Relaxed surfaces of Si3Ni3Ga2 (R-3m)

Miller indices refer to the conventional cell with roughly a = 3.9 Å, c = 24.3 Å. A slab's termination, or an adsorbate's site, needn't be the most stable one. Unless it was free, the lattice is the bulk crystal's, which may come from another functional.

A (0001) slab (2 Ga, 3 Ni and 3 Si atoms), relaxed in RPBE with the first 4 atoms held:
8
Lattice="3.9391 0 0 -1.9695 3.4113 0 0 0 20.7196" pbc="T T F"
Ga 0 0 5.514
Ni 0 2.274 6.808
Si 1.97 1.137 7.315
Ni 0 0 8.287
Ga 0 2.274 9.263
Si 0 0 10.792
Ni 0 2.274 11.649
Si 1.97 1.137 12.252

A (0001) slab with CO added as an adsorbate (1 C, 6 Ga, 9 Ni, 1 O and 9 Si atoms), relaxed in RPBE with the first 12 atoms held:
26
Lattice="0 6.8227 0 -5.9086 3.4113 0 0 0 20.7196" pbc="T T F"
Si -1.97 1.137 5.951
Si -3.939 4.548 5.951
Si 0 4.548 5.951
Ni -3.939 2.274 6.556
Ni 0 2.274 6.556
Ni -1.97 5.686 6.556
Si 0 0 7.417
Si -1.97 3.411 7.417
Si -3.939 6.823 7.417
Ga -3.939 2.274 8.941
Ga 0 2.274 8.941
Ga -1.97 5.686 8.941
Ni -5.875 3.392 9.968
Ni -2.003 3.392 9.968
Ni -3.939 6.861 9.968
Si -1.998 1.154 10.81
Si -3.939 4.517 10.81
Si -5.881 7.976 10.81
Ni -0.001 2.275 11.328
Ni -1.969 5.686 11.328
Ni -3.939 2.275 11.664
Ga -0.455 0.263 12.975
Ga -1.514 3.675 12.975
Ga -3.939 6.294 12.977
C -3.939 2.276 13.462
O -3.939 2.275 14.632

A (0001) slab with CO added as an adsorbate (1 C, 6 Ga, 9 Ni, 1 O and 9 Si atoms), relaxed in RPBE with the first 12 atoms held:
26
Lattice="0 6.8227 0 -5.9086 3.4113 0 0 0 20.7196" pbc="T T F"
Si -1.97 1.137 5.951
Si -3.939 4.548 5.951
Si 0 4.548 5.951
Ni -3.939 2.274 6.556
Ni 0 2.274 6.556
Ni -1.97 5.686 6.556
Si 0 0 7.417
Si -1.97 3.411 7.417
Si -3.939 6.823 7.417
Ga -3.939 2.274 8.941
Ga 0 2.274 8.941
Ga -1.97 5.686 8.941
Ni 0 0 9.864
Ni -1.97 3.411 9.973
Ni -3.939 6.823 9.973
Si -2.018 1.165 10.97
Si 0 4.493 10.97
Si -3.892 4.576 10.969
Ni 0 2.216 11.372
Ni -3.99 2.303 11.373
Ni -1.919 5.715 11.372
Ga -0.001 0 12.467
Ga -1.97 3.411 12.91
Ga -3.939 6.823 12.912
C -5.903 3.412 14.514
O -5.897 3.413 15.663

A (0001) slab with CO added as an adsorbate (1 C, 6 Ga, 9 Ni, 1 O and 9 Si atoms), relaxed in RPBE with the first 12 atoms held:
26
Lattice="0 6.8227 0 -5.9086 3.4113 0 0 0 20.7196" pbc="T T F"
Si -1.97 1.137 5.951
Si -3.939 4.548 5.951
Si 0 4.548 5.951
Ni -3.939 2.274 6.556
Ni 0 2.274 6.556
Ni -1.97 5.686 6.556
Si 0 0 7.417
Si -1.97 3.411 7.417
Si -3.939 6.823 7.417
Ga -3.939 2.274 8.941
Ga 0 2.274 8.941
Ga -1.97 5.686 8.941
Ni -1.997 3.396 9.97
Ni -3.941 6.86 9.966
Ni -5.877 10.214 9.965
Si -0.016 4.539 10.708
Si -3.94 4.546 10.824
Si -1.972 7.959 10.821
Ni -5.904 5.702 11.355
Ni -1.951 5.68 11.356
Ni -3.951 9.09 11.498
Ga -0.277 0.319 12.921
Ga -3.798 6.424 12.922
C -3.511 2.523 13.211
Ga -0.389 4.321 13.373
O -3.067 2.78 14.26

A (0001) slab (6 Ga, 9 Ni and 9 Si atoms), relaxed in RPBE with the first 12 atoms held:
24
Lattice="0 6.8227 0 -5.9086 3.4113 0 0 0 20.7196" pbc="T T F"
Si -1.97 1.137 5.951
Si -3.939 4.548 5.951
Si 0 4.548 5.951
Ni -3.939 2.274 6.556
Ni 0 2.274 6.556
Ni -1.97 5.686 6.556
Si 0 0 7.417
Si -1.97 3.411 7.417
Si -3.939 6.823 7.417
Ga -3.939 2.274 8.941
Ga 0 2.274 8.941
Ga -1.97 5.686 8.941
Ni -0.012 0.014 9.936
Ni -3.933 6.806 9.936
Ni -1.98 3.405 9.991
Si -5.891 7.97 10.613
Si -1.931 1.17 10.946
Si -3.891 4.565 10.946
Ni -3.962 9.084 11.319
Ni -5.868 5.735 11.394
Ni -1.906 5.696 11.394
Ga -5.724 3.631 12.793
Ga -3.656 6.873 12.793
Ga -0.237 4.411 13.238
